Relaxed structures: CrRu3Al2

In CrRu3Al2, a fraction x of the Cr atoms was replaced by Mo. Every composition used one cell of 12 atoms with 2 of these sites, and the atoms and the lattice relaxed.

CrRu3Al2 (Cmmm), spin-polarized, relaxed in r2SCAN (VASP):
{"group": "Cmmm", "cell": {"a": 4.183, "b": 12.557, "c": 5.995}, "sites": [["Al", "2b", 0, 0.5, 0], ["Al", "2c", 0, 0.5, 0.5], ["Al", "4j", 0, 0.167, 0.5], ["Cr", "4i", 0, 0.1669, 0], ["Ru", "4k", 0, 0, 0.2481], ["Ru", "8n", 0, 0.332, 0.2471]]}

CrRu3Al2 (Cmmm), spin-polarized, relaxed in PBEsol (Quantum ESPRESSO):
{"group": "Cmmm", "cell": {"a": 4.158, "b": 12.48, "c": 5.972}, "sites": [["Al", "2b", 0, 0.5, 0], ["Al", "2c", 0, 0.5, 0.5], ["Al", "4j", 0, 0.1666, 0.5], ["Cr", "4i", 0, 0.1669, 0], ["Ru", "4k", 0, 0, 0.2462], ["Ru", "8n", 0, 0.3316, 0.2452]]}

CrRu3Al2 (Cmmm), spin-polarized, relaxed in OFR2 (VASP):
{"group": "Cmmm", "cell": {"a": 4.162, "b": 12.493, "c": 5.975}, "sites": [["Al", "2b", 0, 0.5, 0], ["Al", "2c", 0, 0.5, 0.5], ["Al", "4j", 0, 0.1668, 0.5], ["Cr", "4i", 0, 0.1667, 0], ["Ru", "4k", 0, 0, 0.2467], ["Ru", "8n", 0, 0.3316, 0.2453]]}

CrMoRu6Al4 (Amm2), spin-polarized, relaxed in PBEsol (Quantum ESPRESSO):
{"group": "Amm2", "cell": {"a": 6.003, "b": 4.211, "c": 12.615}, "sites": [["Al", "2a", 0, 0, 0.499], ["Al", "2b", 0.5, 0, 0.1667], ["Al", "2b", 0.5, 0, 0.5], ["Al", "2b", 0.5, 0, 0.8327], ["Cr", "2a", 0, 0, 0.8368], ["Mo", "2a", 0, 0, 0.1663], ["Ru", "4c", 0.2477, 0, 0.333], ["Ru", "4c", 0.2494, 0, 0.9982], ["Ru", "4c", 0.2506, 0, 0.6681]]}

CrMoRu6Al4 (Amm2), spin-polarized, relaxed in OFR2 (VASP):
{"group": "Amm2", "cell": {"a": 6.011, "b": 4.219, "c": 12.634}, "sites": [["Al", "2a", 0, 0, 0.4985], ["Al", "2b", 0.5, 0, 0.1669], ["Al", "2b", 0.5, 0, 0.4998], ["Al", "2b", 0.5, 0, 0.8327], ["Cr", "2a", 0, 0, 0.8367], ["Mo", "2a", 0, 0, 0.1665], ["Ru", "4c", 0.2488, 0, 0.3329], ["Ru", "4c", 0.2501, 0, 0.9987], ["Ru", "4c", 0.2511, 0, 0.6678]]}

MoRu3Al2 (Cmmm), relaxed in r2SCAN (VASP):
{"group": "Cmmm", "cell": {"a": 4.277, "b": 12.819, "c": 6.041}, "sites": [["Al", "2b", 0, 0.5, 0], ["Al", "2c", 0, 0.5, 0.5], ["Al", "4j", 0, 0.1679, 0.5], ["Mo", "4i", 0, 0.1617, 0], ["Ru", "4k", 0, 0, 0.2524], ["Ru", "8n", 0, 0.333, 0.2506]]}

MoRu3Al2 (Cmmm), relaxed in PBEsol (Quantum ESPRESSO):
{"group": "Cmmm", "cell": {"a": 4.254, "b": 12.747, "c": 6.023}, "sites": [["Al", "2b", 0, 0.5, 0], ["Al", "2c", 0, 0.5, 0.5], ["Al", "4j", 0, 0.1676, 0.5], ["Mo", "4i", 0, 0.1624, 0], ["Ru", "4k", 0, 0, 0.2522], ["Ru", "8n", 0, 0.333, 0.251]]}

MoRu3Al2 (Cmmm), relaxed in OFR2 (VASP):
{"group": "Cmmm", "cell": {"a": 4.262, "b": 12.773, "c": 6.025}, "sites": [["Al", "2b", 0, 0.5, 0], ["Al", "2c", 0, 0.5, 0.5], ["Al", "4j", 0, 0.1678, 0.5], ["Mo", "4i", 0, 0.162, 0], ["Ru", "4k", 0, 0, 0.2524], ["Ru", "8n", 0, 0.333, 0.2509]]}
